Relaxed structures: PtNi2Si

In PtNi2Si, every Pt atom was replaced by Cu, Ag or Au. Each began in the structure of PtNi2Si, and the atoms and the lattice relaxed within its symmetry.

PtNi2Si (I4/mcm), relaxed in PBEsol (our DFT code):
{"group": "I4/mcm", "cell": {"a": 5.043, "c": 7.452}, "sites": [["Ni", "8h", 0.1907, 0.3093, 0.5], ["Pt", "4a", 0, 0, 0.25], ["Si", "4b", 0, 0.5, 0.25]]}

PtNi2Si (I4/mcm), relaxed in optB86b-vdW (VASP):
{"group": "I4/mcm", "cell": {"a": 5.081, "c": 7.515}, "sites": [["Ni", "8h", 0.1893, 0.3107, 0.5], ["Pt", "4a", 0, 0, 0.25], ["Si", "4b", 0, 0.5, 0.25]]}

CuNi2Si (P4/mmm), relaxed in PBEsol (our DFT code):
{"group": "P4/mmm", "cell": {"a": 3.559, "c": 3.377}, "sites": [["Cu", "1b", 0, 0, 0.5], ["Ni", "2f", 0, 0.5, 0], ["Si", "1d", 0.5, 0.5, 0.5]]}

CuNi2Si (P4/mmm), relaxed in optB86b-vdW (VASP):
{"group": "P4/mmm", "cell": {"a": 3.59, "c": 3.401}, "sites": [["Cu", "1b", 0, 0, 0.5], ["Ni", "2f", 0, 0.5, 0], ["Si", "1d", 0.5, 0.5, 0.5]]}

AgNi2Si (I4/mcm), relaxed in r2SCAN (our DFT code):
{"group": "I4/mcm", "cell": {"a": 5.26, "c": 7.328}, "sites": [["Ag", "4a", 0, 0, 0.25], ["Ni", "8h", 0.1778, 0.3222, 0.5], ["Si", "4b", 0, 0.5, 0.25]]}

AgNi2Si (I4/mcm), relaxed in PBEsol (our DFT code):
{"group": "I4/mcm", "cell": {"a": 5.209, "c": 7.338}, "sites": [["Ag", "4a", 0, 0, 0.25], ["Ni", "8h", 0.1809, 0.3191, 0.5], ["Si", "4b", 0, 0.5, 0.25]]}

AgNi2Si (I4/mcm), relaxed in optB86b-vdW (VASP):
{"group": "I4/mcm", "cell": {"a": 5.266, "c": 7.376}, "sites": [["Ag", "4a", 0, 0, 0.25], ["Ni", "8h", 0.1795, 0.3205, 0.5], ["Si", "4b", 0, 0.5, 0.25]]}

AuNi2Si (I4/mcm), relaxed in PBEsol (our DFT code):
{"group": "I4/mcm", "cell": {"a": 5.208, "c": 7.387}, "sites": [["Au", "4a", 0, 0, 0.25], ["Ni", "8h", 0.1798, 0.3202, 0.5], ["Si", "4b", 0, 0.5, 0.25]]}

AuNi2Si (I4/mcm), relaxed in optB86b-vdW (VASP):
{"group": "I4/mcm", "cell": {"a": 5.259, "c": 7.439}, "sites": [["Au", "4a", 0, 0, 0.25], ["Ni", "8h", 0.1782, 0.3218, 0.5], ["Si", "4b", 0, 0.5, 0.25]]}

CuNi2Si (I4/mcm), held on the lattice of PtNi2Si, relaxed in r2SCAN (our DFT code):
{"group": "I4/mcm", "cell": {"a": 5.056, "c": 7.48}, "sites": [["Cu", "4a", 0, 0, 0.25], ["Ni", "8h", 0.1925, 0.3075, 0.5], ["Si", "4b", 0, 0.5, 0.25]]}

CuNi2Si (I4/mcm), held on the lattice of PtNi2Si, relaxed in PBEsol (our DFT code):
{"group": "I4/mcm", "cell": {"a": 5.043, "c": 7.452}, "sites": [["Cu", "4a", 0, 0, 0.25], ["Ni", "8h", 0.195, 0.305, 0.5], ["Si", "4b", 0, 0.5, 0.25]]}

CuNi2Si (I4/mcm), held on the lattice of PtNi2Si, relaxed in optB86b-vdW (VASP):
{"group": "I4/mcm", "cell": {"a": 5.082, "c": 7.515}, "sites": [["Cu", "4a", 0, 0, 0.25], ["Ni", "8h", 0.1927, 0.3073, 0.5], ["Si", "4b", 0, 0.5, 0.25]]}
